Relaxed structures from a DFT study of the aqueous cleavage of the Si-O bond of Si(OSi(OH)3)2(OH)-OSi(OH)3 (a cluster model of SiO2) by HF with H3O⁺; 3 further explicit waters, its parts already together

They can include metastable forms and fragments. Learned potentials proposed many of the starting structures.

The reactants' complex (1 F, 20 H, 17 O and 4 Si atoms, charge +1, singlet), relaxed in B3LYP-D4 in a continuum of water:
42
pbc="F F F"
O -0.792 0.462 -3.897
Si -0.075 1.582 -2.931
O 1.463 1.204 -2.549
O -0.099 3.008 -3.708
O -1.017 1.586 -1.608
Si -1.166 1.516 0.005
O -1.903 2.848 0.579
O -1.999 0.172 0.377
Si -2.112 -1.037 1.465
O -1.913 -0.538 2.996
O -0.949 -2.159 1.154
O -3.622 -1.612 1.263
O 0.283 1.463 0.71
Si 1.885 1.3 0.905
O 2.283 1.675 2.444
O 2.313 -0.279 0.78
O 2.676 2.242 -0.161
F -0.387 -2.571 -1.343
O 0.63 -0.112 4.055
O 1.902 -1.27 -1.633
O -2.019 -1.574 -2.714
O 1.3 -2.003 2.424
H -0.435 0.275 -4.779
H 1.662 0.258 -2.303
H 0.444 3.746 -3.391
H -2.811 3.05 0.309
H -1.023 -0.33 3.363
H -0.737 -2.367 0.201
H -3.919 -2.366 1.794
H 2.171 2.586 2.758
H 2.234 -0.708 -0.123
H 2.415 2.116 -1.098
H -1.228 -2.061 -2.037
H 1.194 0.615 3.717
H 1.078 -1.393 3.208
H 0.742 -0.125 5.018
H 2.57 -1.83 -2.058
H 1.072 -1.809 -1.576
H -1.596 -0.806 -3.199
H -2.724 -1.201 -2.156
H 1.797 -1.385 1.783
H 0.409 -2.168 1.955

The products' complex (1 F, 20 H, 17 O and 4 Si atoms, charge +1, singlet), relaxed in B3LYP-D4 in a continuum of water:
42
pbc="F F F"
O -2.514 -0.847 3.938
Si -1.917 -0.636 2.437
O -2.093 0.895 1.883
O -2.781 -1.662 1.529
O -0.325 -1.001 2.422
Si 1.233 -0.927 2.053
O 1.668 -2.033 0.956
O 1.659 0.56 1.605
Si 1.49 2.087 1.104
O 0.034 2.571 1.692
O 2.757 2.899 1.717
O 1.518 2.189 -0.526
O -0.002 -0.505 -2.292
Si -0.987 -1.746 -1.909
O -1.501 -2.592 -3.206
O -0.07 -2.712 -0.938
O -2.322 -1.252 -1.125
F 2.081 -1.264 3.367
O -0.708 2.01 -1.953
O 3.843 -1.403 -0.604
O 2.484 0.194 -1.986
O -2.949 1.279 -0.675
H -2.113 -0.373 4.682
H -2.777 1.234 0.298
H -2.651 -1.622 0.551
H 1.021 -2.298 0.245
H -0.28 3.476 1.537
H 2.986 3.774 1.37
H 0.652 2.202 -1.028
H -0.851 -3.033 -3.774
H -0.336 -3.636 -0.808
H -2.605 -0.294 -1.086
H -0.833 2.604 -2.71
H 3.159 -1.775 0.001
H -1.588 1.919 -1.504
H -0.325 0.444 -2.256
H -1.325 1.518 1.886
H 4.187 -2.154 -1.114
H 3.072 -0.477 -1.432
H 2.279 0.993 -1.414
H 1.579 -0.228 -2.144
H -3.85 1.618 -0.789

An intermediate (1 F, 20 H, 17 O and 4 Si atoms, charge +1, singlet), relaxed in B3LYP-D4 in a continuum of water:
42
pbc="F F F"
O 0.753 -0.142 3.018
Si -0.519 -0.995 2.459
O -1.935 -0.404 3.069
O -0.298 -2.571 2.92
O -0.687 -1.009 0.887
Si -0.506 -0.935 -0.816
O -0.706 -2.606 -0.904
O -1.669 0.249 -0.971
Si -2.366 1.39 -0.072
O -3.384 0.873 1.085
O -1.147 2.291 0.596
O -3.22 2.276 -1.16
O 1.06 -0.388 -0.792
Si 2.033 0.77 -0.268
O 3.396 0.015 0.22
O 2.243 1.742 -1.586
O 1.436 1.623 0.992
F -0.433 -0.945 -2.601
O 0.364 1.34 -3.459
O 3.117 -2.78 0.65
O -1.541 2.978 -3.285
O 0.793 -3.795 0.849
H 1.076 0.591 2.446
H -1.964 -0.061 3.975
H -0.051 -2.793 3.831
H 0.4 -3.466 1.715
H -2.978 0.428 1.866
H -1.387 3.005 1.207
H -3.792 2.997 -0.856
H 4.115 0.489 0.664
H 2.68 2.605 -1.509
H 0.526 1.998 0.865
H -0.667 -2.972 -1.801
H -0.433 2.017 -3.365
H 0.032 0.427 -3.193
H 1.091 1.586 -2.813
H 3.663 -3.011 1.419
H 3.204 -1.806 0.549
H -2.034 3.01 -4.12
H -2.204 2.752 -2.591
H 1.736 -3.365 0.765
H 0.201 -3.406 0.114
